Relaxed structures: C2/c Li3TaO4(001) on P63/mmc MoTe2(0001)

3 cells of Li3TaO4(001) on 10 of MoTe2(0001), with [1-10] along [1-100]; the film is strained by +2.9% and −1.0% in the plane and −0.5% along its normal. The learned potential PET-MAD placed the film on the substrate, for up to three pairs of terminations. DFT then relaxed up to 6 Å on each side of the interface, with the rest of the substrate held and the rest of the film rigid, and the same atoms of each slab alone.

The interface (90 Li, 40 Mo, 120 O, 30 Ta and 80 Te atoms), relaxed in r2SCAN+rVV10:
360
Lattice="0 6.1415 0 -17.7291 0 0 0 0 60.48" pbc="T T F"
Te -15.961 1.024 6.854
Te -12.415 1.024 6.854
Te -8.87 1.024 6.854
Te -5.324 1.024 6.854
Te -1.778 1.024 6.854
Te -14.188 4.094 6.854
Te -10.642 4.094 6.854
Te -7.097 4.094 6.854
Te -3.551 4.094 6.854
Te -0.005 4.094 6.854
Mo -14.19 2.048 8.643
Mo -10.644 2.048 8.643
Mo -7.099 2.048 8.643
Mo -3.553 2.048 8.643
Mo -0.007 2.048 8.643
Mo -15.963 5.119 8.643
Mo -12.417 5.119 8.643
Mo -8.871 5.119 8.643
Mo -5.326 5.119 8.643
Mo -1.78 5.119 8.643
Te -15.962 1.024 10.437
Te -12.416 1.024 10.437
Te -8.87 1.024 10.437
Te -5.325 1.024 10.437
Te -1.779 1.024 10.437
Te -14.189 4.094 10.437
Te -10.643 4.094 10.437
Te -7.098 4.094 10.437
Te -3.552 4.094 10.437
Te -0.006 4.094 10.437
Te -14.183 2.047 13.915
Te -10.637 2.047 13.915
Te -7.092 2.047 13.915
Te -3.546 2.047 13.915
Te 0 2.047 13.915
Te -15.956 5.118 13.915
Te -12.41 5.118 13.915
Te -8.865 5.118 13.915
Te -5.319 5.118 13.915
Te -1.773 5.118 13.915
Mo -15.956 1.024 15.711
Mo -12.41 1.024 15.711
Mo -8.865 1.024 15.711
Mo -5.319 1.024 15.711
Mo -1.773 1.024 15.711
Mo -14.183 4.094 15.711
Mo -10.637 4.094 15.711
Mo -7.092 4.094 15.711
Mo -3.546 4.094 15.711
Mo 0 4.094 15.711
Te -14.183 2.047 17.506
Te -10.637 2.047 17.506
Te -7.092 2.047 17.506
Te -3.546 2.047 17.506
Te 0 2.047 17.506
Te -15.956 5.118 17.506
Te -12.41 5.118 17.506
Te -8.865 5.118 17.506
Te -5.319 5.118 17.506
Te -1.773 5.118 17.506
Te -15.956 1.024 21.035
Te -12.41 1.024 21.035
Te -8.865 1.024 21.035
Te -5.319 1.024 21.035
Te -1.773 1.024 21.035
Te -14.183 4.094 21.035
Te -10.637 4.094 21.035
Te -7.092 4.094 21.035
Te -3.546 4.094 21.035
Te 0 4.094 21.035
Mo -14.183 2.047 22.83
Mo -10.637 2.047 22.83
Mo -7.092 2.047 22.83
Mo -3.546 2.047 22.83
Mo 0 2.047 22.83
Mo -15.956 5.118 22.83
Mo -12.41 5.118 22.83
Mo -8.865 5.118 22.83
Mo -5.319 5.118 22.83
Mo -1.773 5.118 22.83
Te -15.956 1.024 24.626
Te -12.41 1.024 24.626
Te -8.865 1.024 24.626
Te -5.319 1.024 24.626
Te -1.773 1.024 24.626
Te -14.183 4.094 24.626
Te -10.637 4.094 24.626
Te -7.092 4.094 24.626
Te -3.546 4.094 24.626
Te 0 4.094 24.626
Te -17.724 2.063 28.086
Te -14.185 2.068 28.102
Te -10.64 2.062 28.086
Te -7.084 2.058 28.12
Te -3.549 2.065 28.116
Te -15.953 5.127 28.096
Te -12.412 5.133 28.095
Te -8.857 5.129 28.095
Te -5.319 5.141 28.111
Te -1.773 5.134 28.1
Mo -15.962 1.031 29.884
Mo -12.407 1.038 29.885
Mo -8.884 1.032 29.887
Mo -5.312 1.029 29.922
Mo -1.753 1.044 29.887
Mo -17.725 4.103 29.889
Mo -14.181 4.118 29.9
Mo -10.636 4.109 29.881
Mo -7.09 4.115 29.904
Mo -3.546 4.122 29.901
Te -17.709 2.061 31.681
Te -14.192 2.054 31.665
Te -10.652 2.072 31.674
Te -7.12 2.055 31.675
Te -3.51 2.077 31.681
Te -15.963 5.135 31.687
Te -12.395 5.139 31.681
Te -8.87 5.132 31.685
Te -5.32 5.124 31.71
Te -1.764 5.141 31.678
O -1.217 3.383 34.633
O -3.913 0.742 34.737
O -15.724 0.79 34.683
O -9.776 0.792 34.67
O -12.997 3.416 34.665
O -7.085 3.424 34.714
Li -14.116 5.073 34.802
Li -8.217 5.082 34.812
Li -2.322 5.064 34.796
Li -17.188 5.647 34.809
Li -5.383 5.592 34.829
Li -11.269 5.651 34.807
O -12.897 0.605 34.892
O -6.973 0.6 34.95
O -1.097 0.589 34.902
Ta -14.209 1.954 34.937
Li -5.431 2.139 34.923
Li -17.263 2.168 34.852
Li -11.329 2.185 34.862
Ta -2.416 1.932 34.979
Ta -8.278 1.955 35.002
O -15.703 3.539 34.957
O -9.778 3.537 34.981
O -3.902 3.52 34.989
O -14.372 2.164 36.823
Li -12.825 3.718 36.775
Li -6.909 3.736 36.811
Li -1.001 3.714 36.786
O -17.192 5.14 36.821
O -11.282 5.154 36.829
Li -6.918 0.242 36.932
Li -1.012 0.247 36.91
Li -12.839 0.264 36.906
Li -15.808 0.611 36.937
O -8.466 2.158 36.868
O -2.546 2.158 36.852
Ta -15.814 3.873 36.858
Ta -9.912 3.884 36.878
Ta -3.995 3.873 36.887
O -14.349 5.066 36.932
O -5.373 5.137 36.862
O -2.525 5.056 36.949
Li -9.896 0.607 36.98
Li -4 0.594 36.962
O -5.35 2.242 36.998
O -17.175 2.25 36.98
O -11.26 2.253 36.987
O -8.443 5.07 36.959
O -15.858 3.537 38.841
O -12.765 0.677 38.874
O -6.855 0.671 38.888
O -0.939 0.673 38.875
Ta -17.463 2.122 38.94
Li -14.343 2.124 38.865
Ta -11.561 2.125 38.945
Li -8.434 2.132 38.888
Ta -5.651 2.118 38.949
Li -2.518 2.122 38.883
O -9.957 3.541 38.855
O -4.039 3.53 38.861
Li -14.069 5.159 38.933
Li -8.15 5.161 38.947
Li -2.23 5.162 38.943
O -15.876 0.687 39.027
O -9.971 0.689 39.031
O -4.06 0.684 39.031
O -12.782 3.558 39.013
O -6.87 3.555 39.017
O -0.955 3.555 39.015
Li -17.334 5.2 39.046
Li -11.441 5.204 39.054
Li -5.522 5.198 39.056
O -17.159 2.023 40.906
O -11.249 2.023 40.906
O -5.339 2.023 40.906
Li -15.693 3.645 40.901
Li -9.783 3.645 40.901
Li -3.873 3.645 40.901
O -14.362 5.293 40.924
O -8.452 5.293 40.924
O -2.543 5.293 40.924
Ta -15.572 0.591 40.989
Ta -9.662 0.591 40.989
Ta -3.752 0.591 40.989
Li -13.085 3.671 40.991
Li -7.176 3.671 40.991
Li -1.266 3.671 40.991
Li -12.796 0.588 41.09
Li -6.886 0.588 41.09
Li -0.976 0.588 41.09
O -14.36 2.038 41.055
O -8.45 2.038 41.055
O -2.54 2.038 41.055
O -17.183 5.315 41.075
O -11.273 5.315 41.075
O -5.363 5.315 41.075
O -15.878 0.486 42.946
O -9.968 0.486 42.946
O -4.059 0.486 42.946
Li -17.252 2.13 42.936
Li -11.343 2.13 42.936
Li -5.433 2.13 42.936
Li -14.306 2.417 43.028
Li -8.396 2.417 43.028
Li -2.487 2.417 43.028
O -12.766 3.748 42.988
O -6.857 3.748 42.988
O -0.947 3.748 42.988
Ta -17.256 4.996 43.037
Ta -11.347 4.996 43.037
Ta -5.437 4.996 43.037
O -12.75 0.467 43.127
O -6.841 0.467 43.127
O -0.931 0.467 43.127
O -15.852 3.743 43.082
O -9.943 3.743 43.082
O -4.033 3.743 43.082
Li -14.294 5.112 43.124
Li -8.385 5.112 43.124
Li -2.475 5.112 43.124
Li -15.788 0.671 44.991
Li -9.878 0.671 44.991
Li -3.968 0.671 44.991
O -14.227 2.041 45.035
O -8.317 2.041 45.035
O -2.408 2.041 45.035
O -17.334 5.315 44.989
O -11.424 5.315 44.989
O -5.514 5.315 44.989
Ta -12.823 0.788 45.08
Ta -6.914 0.788 45.08
Ta -1.004 0.788 45.08
O -17.313 2.037 45.129
O -11.403 2.037 45.129
O -5.494 2.037 45.129
Li -15.772 3.364 45.087
Li -9.862 3.364 45.087
Li -3.953 3.364 45.087
Li -12.825 3.656 45.181
Li -6.916 3.656 45.181
Li -1.006 3.656 45.181
O -14.204 5.297 45.172
O -8.294 5.297 45.172
O -2.385 5.297 45.172
O -12.9 0.47 47.042
O -6.99 0.47 47.042
O -1.08 0.47 47.042
Li -17.288 5.193 47.027
Li -11.379 5.193 47.027
Li -5.469 5.193 47.027
Li -16.992 2.113 47.126
Li -11.082 2.113 47.126
Li -5.173 2.113 47.126
O -15.722 3.743 47.061
O -9.812 3.743 47.061
O -3.902 3.743 47.061
Ta -14.511 5.191 47.127
Ta -8.602 5.191 47.127
Ta -2.692 5.191 47.127
O -15.721 0.488 47.192
O -9.811 0.488 47.192
O -3.901 0.488 47.192
Li -14.382 2.136 47.218
Li -8.472 2.136 47.218
Li -2.562 2.136 47.218
O -12.921 3.762 47.212
O -7.011 3.762 47.212
O -1.101 3.762 47.212
Li -12.738 0.574 49.065
Li -6.828 0.574 49.065
Li -0.918 0.574 49.065
O -17.299 2.223 49.098
O -11.389 2.223 49.098
O -5.479 2.223 49.098
O -14.202 5.098 49.084
O -8.292 5.098 49.084
O -2.383 5.098 49.084
Li -16.03 0.623 49.167
Li -10.12 0.623 49.167
Li -4.21 0.623 49.167
Li -15.742 3.649 49.233
Li -9.832 3.649 49.233
Li -3.922 3.649 49.233
Ta -12.617 3.652 49.172
Ta -6.707 3.652 49.172
Ta -0.798 3.652 49.172
O -17.326 5.108 49.242
O -11.417 5.108 49.242
O -5.507 5.108 49.242
O -14.215 2.258 49.254
O -8.305 2.258 49.254
O -2.395 2.258 49.254
O -15.748 0.742 51.139
O -9.838 0.742 51.139
O -3.929 0.742 51.139
O -12.9 3.52 51.132
O -6.99 3.52 51.132
O -1.081 3.52 51.132
Li -14.259 5.172 51.061
Li -8.349 5.172 51.061
Li -2.439 5.172 51.061
Li -17.25 5.566 51.202
Li -11.34 5.566 51.202
Li -5.431 5.566 51.202
O -12.906 0.618 51.282
O -6.996 0.618 51.282
O -1.087 0.618 51.282
Ta -14.266 1.907 51.256
Ta -8.357 1.907 51.256
Ta -2.447 1.907 51.256
Li -17.252 2.075 51.252
Li -11.343 2.075 51.252
Li -5.433 2.075 51.252
O -15.684 3.646 51.287
O -9.774 3.646 51.287
O -3.864 3.646 51.287
O -14.399 2.178 53.148
O -8.489 2.178 53.148
O -2.58 2.178 53.148
Ta -15.871 3.911 53.162
Ta -9.962 3.911 53.162
Ta -4.052 3.911 53.162
O -17.104 5.32 53.208
O -11.195 5.32 53.208
O -5.285 5.32 53.208
Li -12.938 0.037 53.323
Li -7.028 0.037 53.323
Li -1.119 0.037 53.323
Li -16.017 0.864 53.414
Li -10.107 0.864 53.414
Li -4.197 0.864 53.414
Li -12.889 3.45 53.458
Li -6.979 3.45 53.458
Li -1.069 3.45 53.458
O -17.048 2.509 53.647
O -11.138 2.509 53.647
O -5.228 2.509 53.647
O -14.306 4.863 53.655
O -8.396 4.863 53.655
O -2.487 4.863 53.655

The strained slab of C2/c Li3TaO4(001) alone (90 Li, 120 O and 30 Ta atoms), relaxed in r2SCAN+rVV10:
240
Lattice="0 6.1415 0 -17.7291 0 0 0 0 33.6" pbc="T T F"
O -15.758 0.888 7.235
O -9.85 0.886 7.232
O -3.941 0.892 7.224
O -13.041 3.285 7.227
O -7.136 3.274 7.199
O -1.224 3.279 7.213
Li -17.208 2.294 7.398
Li -11.3 2.289 7.407
Li -5.387 2.3 7.383
Li -14.074 4.936 7.439
Li -8.162 4.926 7.424
Li -2.253 4.929 7.43
Li -17.151 5.735 7.533
Li -11.241 5.73 7.531
Li -5.33 5.738 7.532
O -12.962 0.488 7.658
O -7.056 0.48 7.656
O -1.146 0.483 7.657
Ta -14.214 1.882 7.708
Ta -8.304 1.877 7.704
Ta -2.395 1.879 7.704
O -15.687 3.573 7.72
O -9.777 3.573 7.719
O -3.868 3.576 7.718
O -14.386 2.132 9.583
O -8.472 2.135 9.58
O -2.567 2.132 9.58
Li -12.828 3.7 9.625
Li -6.923 3.7 9.645
Li -1.012 3.699 9.634
Ta -15.819 3.869 9.608
Ta -9.907 3.868 9.607
Ta -4.001 3.868 9.606
O -17.181 5.155 9.584
O -11.269 5.154 9.583
O -5.361 5.155 9.584
Li -12.836 0.223 9.659
Li -6.929 0.222 9.658
Li -1.02 0.222 9.658
O -17.182 2.255 9.739
O -11.27 2.253 9.739
O -5.362 2.255 9.74
O -14.339 5.039 9.719
O -8.429 5.038 9.722
O -2.52 5.038 9.72
Li -15.814 0.598 9.802
Li -9.904 0.597 9.801
Li -3.995 0.598 9.804
O -12.758 0.671 11.632
O -6.849 0.671 11.633
O -0.94 0.671 11.633
Li -14.342 2.127 11.634
Li -8.433 2.125 11.634
Li -2.523 2.127 11.634
O -15.866 3.526 11.606
O -9.955 3.525 11.606
O -4.046 3.525 11.606
Ta -17.466 2.121 11.7
Ta -11.556 2.122 11.7
Ta -5.646 2.122 11.701
Li -14.063 5.153 11.701
Li -8.157 5.154 11.702
Li -2.247 5.152 11.701
O -15.879 0.681 11.785
O -9.968 0.681 11.785
O -4.059 0.681 11.785
O -12.784 3.552 11.764
O -6.875 3.552 11.764
O -0.966 3.552 11.764
Li -17.34 5.197 11.81
Li -11.428 5.197 11.808
Li -5.519 5.197 11.81
Ta -15.573 0.587 13.745
Ta -9.663 0.587 13.745
Ta -3.753 0.587 13.745
O -17.16 2.019 13.662
O -11.25 2.019 13.662
O -5.341 2.019 13.662
Li -15.694 3.641 13.657
Li -9.784 3.641 13.657
Li -3.874 3.641 13.657
Li -13.086 3.667 13.748
Li -7.177 3.667 13.748
Li -1.267 3.667 13.748
O -14.363 5.29 13.68
O -8.454 5.29 13.68
O -2.544 5.29 13.68
Li -12.797 0.584 13.846
Li -6.887 0.584 13.846
Li -0.977 0.584 13.846
O -14.361 2.034 13.811
O -8.451 2.034 13.811
O -2.541 2.034 13.811
O -17.184 5.311 13.831
O -11.274 5.311 13.831
O -5.364 5.311 13.831
O -15.879 0.482 15.702
O -9.969 0.482 15.702
O -4.06 0.482 15.702
Li -17.253 2.126 15.692
Li -11.344 2.126 15.692
Li -5.434 2.126 15.692
O -12.768 3.744 15.744
O -6.858 3.744 15.744
O -0.948 3.744 15.744
Li -14.307 2.413 15.784
Li -8.398 2.413 15.784
Li -2.488 2.413 15.784
O -15.854 3.739 15.838
O -9.944 3.739 15.838
O -4.034 3.739 15.838
Ta -17.257 4.992 15.793
Ta -11.348 4.992 15.793
Ta -5.438 4.992 15.793
O -12.751 0.463 15.883
O -6.842 0.463 15.883
O -0.932 0.463 15.883
Li -14.296 5.108 15.88
Li -8.386 5.108 15.88
Li -2.476 5.108 15.88
Li -15.789 0.667 17.747
Li -9.879 0.667 17.747
Li -3.97 0.667 17.747
O -17.335 5.311 17.745
O -11.425 5.311 17.745
O -5.515 5.311 17.745
Ta -12.825 0.785 17.836
Ta -6.915 0.785 17.836
Ta -1.005 0.785 17.836
O -14.228 2.037 17.791
O -8.319 2.037 17.791
O -2.409 2.037 17.791
Li -15.773 3.36 17.844
Li -9.863 3.36 17.844
Li -3.954 3.36 17.844
O -17.314 2.033 17.885
O -11.404 2.033 17.885
O -5.495 2.033 17.885
Li -12.826 3.652 17.936
Li -6.917 3.652 17.936
Li -1.007 3.652 17.936
O -14.205 5.293 17.927
O -8.296 5.293 17.927
O -2.386 5.293 17.927
O -12.901 0.466 19.798
O -6.991 0.466 19.798
O -1.081 0.466 19.798
O -15.723 3.739 19.817
O -9.813 3.739 19.817
O -3.904 3.739 19.817
Li -17.29 5.189 19.783
Li -11.38 5.189 19.783
Li -5.47 5.189 19.783
O -15.722 0.484 19.948
O -9.812 0.484 19.948
O -3.902 0.484 19.948
Li -16.993 2.109 19.882
Li -11.083 2.109 19.882
Li -5.174 2.109 19.882
Ta -14.513 5.188 19.883
Ta -8.603 5.188 19.883
Ta -2.693 5.188 19.883
Li -14.383 2.132 19.974
Li -8.473 2.132 19.974
Li -2.564 2.132 19.974
O -12.922 3.758 19.968
O -7.012 3.758 19.968
O -1.102 3.758 19.968
Li -12.739 0.57 21.821
Li -6.829 0.57 21.821
Li -0.919 0.57 21.821
O -14.203 5.094 21.84
O -8.293 5.094 21.84
O -2.384 5.094 21.84
Li -16.031 0.619 21.924
Li -10.121 0.619 21.924
Li -4.211 0.619 21.924
O -17.3 2.219 21.854
O -11.39 2.219 21.854
O -5.48 2.219 21.854
Ta -12.618 3.648 21.929
Ta -6.709 3.648 21.929
Ta -0.799 3.648 21.929
O -14.216 2.254 22.01
O -8.306 2.254 22.01
O -2.397 2.254 22.01
Li -15.743 3.645 21.989
Li -9.833 3.645 21.989
Li -3.923 3.645 21.989
O -17.328 5.104 21.998
O -11.418 5.104 21.998
O -5.508 5.104 21.998
Li -14.26 5.168 23.817
Li -8.35 5.168 23.817
Li -2.441 5.168 23.817
O -15.749 0.739 23.895
O -9.839 0.739 23.895
O -3.93 0.739 23.895
O -12.901 3.516 23.888
O -6.992 3.516 23.888
O -1.082 3.516 23.888
O -12.907 0.614 24.038
O -6.998 0.614 24.038
O -1.088 0.614 24.038
Ta -14.267 1.903 24.012
Ta -8.358 1.903 24.012
Ta -2.448 1.903 24.012
Li -17.253 2.071 24.008
Li -11.344 2.071 24.008
Li -5.434 2.071 24.008
O -15.685 3.642 24.043
O -9.775 3.642 24.043
O -3.865 3.642 24.043
Li -17.251 5.562 23.958
Li -11.342 5.562 23.958
Li -5.432 5.562 23.958
O -14.4 2.174 25.904
O -8.49 2.174 25.904
O -2.581 2.174 25.904
Ta -15.873 3.907 25.918
Ta -9.963 3.907 25.918
Ta -4.053 3.907 25.918
O -17.105 5.316 25.964
O -11.196 5.316 25.964
O -5.286 5.316 25.964
Li -12.939 0.033 26.079
Li -7.03 0.033 26.079
Li -1.12 0.033 26.079
Li -16.018 0.86 26.171
Li -10.108 0.86 26.171
Li -4.198 0.86 26.171
Li -12.89 3.446 26.214
Li -6.98 3.446 26.214
Li -1.071 3.446 26.214
O -17.049 2.505 26.403
O -11.139 2.505 26.403
O -5.229 2.505 26.403
O -14.307 4.859 26.411
O -8.397 4.859 26.411
O -2.488 4.859 26.411

The interface (90 Li, 40 Mo, 120 O, 30 Ta and 80 Te atoms), relaxed in r2SCAN+rVV10:
360
Lattice="0 6.1415 0 -17.7291 0 0 0 0 60.48" pbc="T T F"
Te -15.961 1.024 6.883
Te -12.415 1.024 6.883
Te -8.87 1.024 6.883
Te -5.324 1.024 6.883
Te -1.778 1.024 6.883
Te -14.188 4.094 6.883
Te -10.642 4.094 6.883
Te -7.097 4.094 6.883
Te -3.551 4.094 6.883
Te -0.005 4.094 6.883
Mo -14.19 2.048 8.672
Mo -10.644 2.048 8.672
Mo -7.099 2.048 8.672
Mo -3.553 2.048 8.672
Mo -0.007 2.048 8.672
Mo -15.963 5.119 8.672
Mo -12.417 5.119 8.672
Mo -8.871 5.119 8.672
Mo -5.326 5.119 8.672
Mo -1.78 5.119 8.672
Te -15.962 1.024 10.466
Te -12.416 1.024 10.466
Te -8.87 1.024 10.466
Te -5.325 1.024 10.466
Te -1.779 1.024 10.466
Te -14.189 4.094 10.466
Te -10.643 4.094 10.466
Te -7.098 4.094 10.466
Te -3.552 4.094 10.466
Te -0.006 4.094 10.466
Te -14.183 2.047 13.944
Te -10.637 2.047 13.944
Te -7.092 2.047 13.944
Te -3.546 2.047 13.944
Te 0 2.047 13.944
Te -15.956 5.118 13.944
Te -12.41 5.118 13.944
Te -8.865 5.118 13.944
Te -5.319 5.118 13.944
Te -1.773 5.118 13.944
Mo -15.956 1.024 15.739
Mo -12.41 1.024 15.739
Mo -8.865 1.024 15.739
Mo -5.319 1.024 15.739
Mo -1.773 1.024 15.739
Mo -14.183 4.094 15.739
Mo -10.637 4.094 15.739
Mo -7.092 4.094 15.739
Mo -3.546 4.094 15.739
Mo 0 4.094 15.739
Te -14.183 2.047 17.535
Te -10.637 2.047 17.535
Te -7.092 2.047 17.535
Te -3.546 2.047 17.535
Te 0 2.047 17.535
Te -15.956 5.118 17.535
Te -12.41 5.118 17.535
Te -8.865 5.118 17.535
Te -5.319 5.118 17.535
Te -1.773 5.118 17.535
Te -15.956 1.024 21.064
Te -12.41 1.024 21.064
Te -8.865 1.024 21.064
Te -5.319 1.024 21.064
Te -1.773 1.024 21.064
Te -14.183 4.094 21.064
Te -10.637 4.094 21.064
Te -7.092 4.094 21.064
Te -3.546 4.094 21.064
Te 0 4.094 21.064
Mo -14.183 2.047 22.859
Mo -10.637 2.047 22.859
Mo -7.092 2.047 22.859
Mo -3.546 2.047 22.859
Mo 0 2.047 22.859
Mo -15.956 5.118 22.859
Mo -12.41 5.118 22.859
Mo -8.865 5.118 22.859
Mo -5.319 5.118 22.859
Mo -1.773 5.118 22.859
Te -15.956 1.024 24.655
Te -12.41 1.024 24.655
Te -8.865 1.024 24.655
Te -5.319 1.024 24.655
Te -1.773 1.024 24.655
Te -14.183 4.094 24.655
Te -10.637 4.094 24.655
Te -7.092 4.094 24.655
Te -3.546 4.094 24.655
Te 0 4.094 24.655
Te -14.192 2.053 28.127
Te -10.638 2.059 28.123
Te -7.094 2.055 28.126
Te -3.547 2.063 28.13
Te 0 2.072 28.147
Te -12.41 5.13 28.117
Te -8.867 5.136 28.132
Te -5.325 5.131 28.125
Te -15.965 5.128 28.151
Te -1.769 5.135 28.154
Mo -15.959 1.039 29.937
Mo -12.411 1.035 29.915
Mo -8.868 1.045 29.927
Mo -5.321 1.034 29.922
Mo -1.776 1.056 29.931
Mo -14.167 4.097 29.916
Mo -10.644 4.104 29.914
Mo -7.096 4.098 29.916
Mo -3.564 4.105 29.924
Mo 0.001 4.102 29.959
Te -14.18 2.059 31.716
Te -10.649 2.066 31.715
Te -7.087 2.062 31.719
Te -3.555 2.065 31.723
Te -0.002 2.053 31.743
Te -15.915 5.123 31.716
Te -12.4 5.131 31.702
Te -8.871 5.128 31.694
Te -5.345 5.124 31.706
Te -1.805 5.151 31.708
O -10.38 0.213 34.684
O -4.433 0.215 34.675
O -7.652 3.734 34.687
O -1.74 3.735 34.727
O -13.601 3.767 34.674
O -16.298 0.269 34.763
Li -11.836 1.536 34.826
Li -5.92 1.53 34.824
Li -11.937 4.998 34.803
Li -6.001 4.981 34.805
O -13.467 0.406 34.921
O -7.539 0.385 34.905
Li -0.033 1.589 34.854
Li -14.722 2.084 34.917
Li -8.78 2.071 34.914
Li -2.879 2.069 34.925
Li -0.1 5.03 34.87
O -1.617 0.398 34.967
O -16.27 3.624 35.007
O -10.34 3.595 34.973
O -4.418 3.604 34.993
Ta -14.801 5.221 35.007
Ta -8.867 5.193 34.956
Ta -2.937 5.2 35.021
O -11.865 2.019 36.816
O -5.957 2.007 36.819
Li -13.418 3.498 36.807
Li -7.514 3.499 36.799
Li -1.595 3.484 36.833
O -9.032 4.993 36.848
Li -13.102 0.44 36.93
Li -7.213 0.428 36.923
O -0.053 2.033 36.858
Ta -10.66 3.446 36.875
Ta -4.759 3.436 36.89
Ta -16.576 3.456 36.911
O -14.934 5.002 36.885
O -3.128 4.999 36.892
Li -16.423 0.413 37
Li -10.502 0.388 36.983
Li -4.61 0.383 37.022
Li -1.276 0.449 36.953
O -14.951 2.108 37.002
O -9.037 2.091 36.99
O -3.131 2.095 37.002
O -11.865 4.904 36.973
O -5.956 4.902 36.98
O -0.045 4.918 37.008
O -13.435 0.548 38.899
O -7.532 0.545 38.896
O -1.621 0.548 38.909
O -16.24 3.405 38.886
O -10.335 3.398 38.861
O -4.434 3.393 38.872
Li -8.887 5.047 38.887
Li -2.974 5.047 38.906
Li -14.786 5.051 38.906
O -10.35 0.553 39.048
Ta -14.652 1.989 38.971
Ta -8.75 1.986 38.965
Ta -2.84 1.988 38.972
O -13.434 3.421 39.038
O -7.532 3.419 39.033
O -1.625 3.424 39.04
Li -12.151 5.032 38.952
Li -6.253 5.03 38.955
Li -0.345 5.042 38.966
O -16.258 0.559 39.053
O -4.442 0.553 39.052
Li -11.876 1.963 39.072
Li -5.976 1.958 39.08
Li -0.061 1.962 39.082
O -14.963 1.875 40.922
O -9.053 1.875 40.922
O -3.144 1.875 40.922
Li -16.338 3.519 40.912
Li -10.428 3.519 40.912
Li -4.518 3.519 40.912
Ta -16.341 0.243 41.013
Ta -10.432 0.243 41.013
Ta -4.522 0.243 41.013
Li -13.391 3.806 41.005
Li -7.482 3.806 41.005
Li -1.572 3.806 41.005
O -11.852 5.137 40.964
O -5.942 5.137 40.964
O -0.032 5.137 40.964
Li -13.38 0.359 41.1
Li -7.47 0.359 41.1
Li -1.56 0.359 41.1
O -11.836 1.857 41.103
O -5.926 1.857 41.103
O -0.016 1.857 41.103
O -14.938 5.132 41.058
O -9.028 5.132 41.058
O -3.118 5.132 41.058
O -16.419 0.563 42.965
O -10.509 0.563 42.965
O -4.599 0.563 42.965
Li -14.873 2.06 42.967
Li -8.963 2.06 42.967
Li -3.054 2.06 42.967
O -13.312 3.43 43.011
O -7.403 3.43 43.011
O -1.493 3.43 43.011
O -13.289 0.544 43.148
O -7.38 0.544 43.148
O -1.47 0.544 43.148
Ta -11.909 2.178 43.056
Ta -5.999 2.178 43.056
Ta -0.089 2.178 43.056
O -16.398 3.426 43.105
O -10.488 3.426 43.105
O -4.579 3.426 43.105
Li -14.857 4.753 43.064
Li -8.948 4.753 43.064
Li -3.038 4.753 43.064
Li -11.911 5.045 43.157
Li -6.001 5.045 43.157
Li -0.091 5.045 43.157
Li -16.374 0.441 45.003
Li -10.464 0.441 45.003
Li -4.554 0.441 45.003
O -11.985 1.859 45.018
O -6.075 1.859 45.018
O -0.165 1.859 45.018
O -14.807 5.132 45.037
O -8.897 5.132 45.037
O -2.988 5.132 45.037
Ta -13.597 0.439 45.103
Ta -7.687 0.439 45.103
Ta -1.777 0.439 45.103
Li -16.077 3.502 45.102
Li -10.168 3.502 45.102
Li -4.258 3.502 45.102
O -14.806 1.878 45.168
O -8.896 1.878 45.168
O -2.987 1.878 45.168
Li -13.467 3.525 45.194
Li -7.558 3.525 45.194
Li -1.648 3.525 45.194
O -12.006 5.152 45.188
O -6.096 5.152 45.188
O -0.186 5.152 45.188
O -13.287 0.344 47.067
O -7.377 0.344 47.067
O -1.467 0.344 47.067
Li -11.821 1.966 47.063
Li -5.911 1.966 47.063
Li -0.001 1.966 47.063
O -16.4 3.615 47.086
O -10.49 3.615 47.086
O -4.58 3.615 47.086
O -16.397 0.359 47.217
O -10.488 0.359 47.217
O -4.578 0.359 47.217
Li -15.123 1.992 47.153
Li -9.213 1.992 47.153
Li -3.304 1.992 47.153
O -13.311 3.636 47.236
O -7.401 3.636 47.236
O -1.491 3.636 47.236
Ta -17.61 5.053 47.15
Ta -11.7 5.053 47.15
Ta -5.79 5.053 47.15
Li -14.834 5.051 47.252
Li -8.924 5.051 47.252
Li -3.014 5.051 47.252
Li -13.37 0.463 49.087
Li -7.46 0.463 49.087
Li -1.551 0.463 49.087
O -14.802 2.065 49.135
O -8.892 2.065 49.135
O -2.982 2.065 49.135
O -12.002 4.948 49.1
O -6.093 4.948 49.1
O -0.183 4.948 49.1
Li -16.325 0.749 49.2
Li -10.415 0.749 49.2
Li -4.506 0.749 49.2
O -11.984 2.063 49.242
O -6.074 2.063 49.242
O -0.165 2.063 49.242
Ta -13.398 3.32 49.195
Ta -7.488 3.32 49.195
Ta -1.579 3.32 49.195
Li -16.339 3.438 49.255
Li -10.43 3.438 49.255
Li -4.52 3.438 49.255
O -14.783 4.923 49.284
O -8.873 4.923 49.284
O -2.964 4.923 49.284
O -13.483 3.623 51.15
O -7.573 3.623 51.15
O -1.663 3.623 51.15
Li -11.861 5.153 51.08
Li -5.951 5.153 51.08
Li -0.041 5.153 51.08
O -16.23 0.383 51.188
O -10.321 0.383 51.188
O -4.411 0.383 51.188
Li -11.915 1.646 51.234
Li -6.006 1.646 51.234
Li -0.096 1.646 51.234
O -13.393 0.361 51.298
O -7.484 0.361 51.298
O -1.574 0.361 51.298
O -16.332 3.641 51.284
O -10.422 3.641 51.284
O -4.512 3.641 51.284
Ta -14.806 5.272 51.264
Ta -8.896 5.272 51.264
Ta -2.986 5.272 51.264
Li -14.811 1.967 51.38
Li -8.901 1.967 51.38
Li -2.991 1.967 51.38
O -11.928 2.053 53.212
O -6.018 2.053 53.212
O -0.109 2.053 53.212
Ta -16.548 3.419 53.154
Ta -10.639 3.419 53.154
Ta -4.729 3.419 53.154
O -14.914 4.956 53.157
O -9.004 4.956 53.157
O -3.094 4.956 53.157
Li -13.521 3.392 53.337
Li -7.611 3.392 53.337
Li -1.702 3.392 53.337
Li -12.989 0.311 53.358
Li -7.08 0.311 53.358
Li -1.17 0.311 53.358
Li -16.269 0.469 53.401
Li -10.36 0.469 53.401
Li -4.45 0.469 53.401
O -15.101 2.239 53.529
O -9.191 2.239 53.529
O -3.281 2.239 53.529
O -17.627 4.926 53.619
O -11.717 4.926 53.619
O -5.808 4.926 53.619
